Relaxed structures from a DFT study of these cases:
- the reaction C2H5S* → C2H5* + S* at a full inhibitor layer of diethyl sulfide (bound by Et2S → C2H5S* + C2H5*; 2.6 per nm²) on bare Mo(110)
- the reaction C2H5S* → C2H4 + SH* at a full inhibitor layer of diethyl sulfide (bound by Et2S → C2H5S* + C2H5*; 2.6 per nm²) on bare Mo(110)

They can include metastable forms and reference structures, such as a clean host or a free molecule. Learned potentials proposed many of the starting structures, and made any amorphous part.

A slab (C14H36Mo88S4), relaxed in r2SCAN+rVV10 with the first 44 atoms held:
142
Lattice="12.9631 0 0 -6.1003 11.8623 0 0 0 27.5" pbc="T T F"
Mo 6.482 0 6
Mo 9.15 0.539 6
Mo 11.819 1.078 6
Mo 1.525 1.618 6
Mo 4.194 2.157 6
Mo 6.863 2.696 6
Mo 9.532 3.235 6
Mo -0.762 3.774 6
Mo 1.906 4.314 6
Mo 4.575 4.853 6
Mo 7.244 5.392 6
Mo -3.05 5.931 6
Mo -0.381 6.47 6
Mo 2.288 7.01 6
Mo 4.957 7.549 6
Mo 7.625 8.088 6
Mo -2.669 8.627 6
Mo 0 9.166 6
Mo 2.669 9.706 6
Mo 5.338 10.245 6
Mo -4.957 10.784 6
Mo -2.288 11.323 6
Mo 0 0 8.223
Mo 2.669 0.539 8.223
Mo 5.338 1.078 8.223
Mo 8.007 1.618 8.223
Mo 10.676 2.157 8.223
Mo 0.381 2.696 8.223
Mo 3.05 3.235 8.223
Mo 5.719 3.774 8.223
Mo 8.388 4.314 8.223
Mo -1.906 4.853 8.223
Mo 0.763 5.392 8.223
Mo 3.431 5.931 8.223
Mo 6.1 6.47 8.223
Mo 8.769 7.01 8.223
Mo -1.525 7.549 8.223
Mo 1.144 8.088 8.223
Mo 3.813 8.627 8.223
Mo 6.482 9.166 8.223
Mo -3.813 9.706 8.223
Mo -1.144 10.245 8.223
Mo 1.525 10.784 8.223
Mo 4.194 11.323 8.223
Mo 11.82 1.08 10.389
Mo 6.876 2.688 10.426
Mo 9.528 3.241 10.443
Mo 2.281 7.001 10.401
Mo -2.639 8.594 10.439
Mo -4.943 10.78 10.439
Mo -2.312 11.333 10.414
Mo 9.147 0.54 10.46
Mo 1.539 1.624 10.476
Mo 4.185 2.152 10.494
Mo -0.772 3.772 10.458
Mo 1.902 4.312 10.471
Mo 4.577 4.857 10.464
Mo 7.231 5.42 10.454
Mo 9.905 5.94 10.46
Mo -0.366 6.454 10.46
Mo 4.972 7.569 10.497
Mo 7.626 8.097 10.469
Mo -0.002 9.159 10.457
Mo 2.674 9.703 10.469
Mo 5.339 10.247 10.472
Mo 0.375 11.858 10.464
Mo -3.775 9.779 12.522
Mo 0.005 0.093 12.557
Mo 5.363 1.098 12.589
Mo 7.963 1.566 12.644
Mo 10.629 2.087 12.605
Mo 0.297 2.73 12.59
Mo 5.756 3.745 12.611
Mo 8.436 4.304 12.595
Mo -1.837 4.858 12.596
Mo 3.411 5.915 12.574
Mo 1.104 8.077 12.562
Mo -1.159 10.265 12.583
Mo 4.221 11.293 12.622
Mo 3.094 3.189 12.674
Mo 0.776 5.391 12.701
Mo 6.148 6.484 12.654
Mo 8.84 6.97 12.701
Mo -1.621 7.549 12.672
Mo 3.806 8.621 12.657
Mo 6.499 9.211 12.749
Mo 1.535 10.824 12.655
Mo 2.636 0.63 12.79
H 7.201 7.643 13.768
S 9.169 2.844 14.38
C -0.212 4.287 14.43
S 4.858 5.162 14.363
S 0.305 9.521 14.359
C 4.697 9.692 14.424
S -4.87 10.876 14.351
H 1.29 5.959 14.649
H 3.219 8.006 14.593
C 3.001 1.848 14.709
H -0.008 3.216 14.698
H -1.277 4.429 14.721
C -3.041 7.464 14.688
H 5.757 9.58 14.741
H 4.447 10.747 14.715
H 3.042 2.971 14.769
H -1.937 7.651 14.792
H 5.153 1.579 15.009
H -3.468 8.427 14.991
H 2.067 1.643 15.246
C 3.867 8.697 15.22
C 0.667 5.218 15.254
C 4.197 1.334 15.51
H 4.157 0.249 15.628
H 10.099 5.473 15.582
H 8.5 6.173 15.726
C 9.567 6.413 15.746
H 1.419 4.681 15.834
H 4.497 8.009 15.787
H 0.074 5.867 15.903
H 3.146 9.19 15.872
H 2.031 11.178 16.137
H 6.53 0.038 16.162
H 10.134 0.741 16.182
C 8.922 2.524 16.197
C 0.415 9.748 16.208
C -4.624 10.786 16.201
H 7.948 2.04 16.283
H -3.607 10.407 16.318
H 4.269 1.79 16.507
H 7.315 8.899 16.461
H 11.009 2.197 16.647
H 0.996 8.9 16.578
H -0.611 9.652 16.568
C 1.03 11.083 16.564
H -4.66 11.819 16.554
C 10.052 1.678 16.739
H 8.871 3.509 16.663
H -3.152 6.769 16.757
H 6.312 10.321 16.795
C 7.317 9.906 16.886
H 1.098 11.199 17.649
H 9.883 1.444 17.793
H 7.551 9.823 17.951
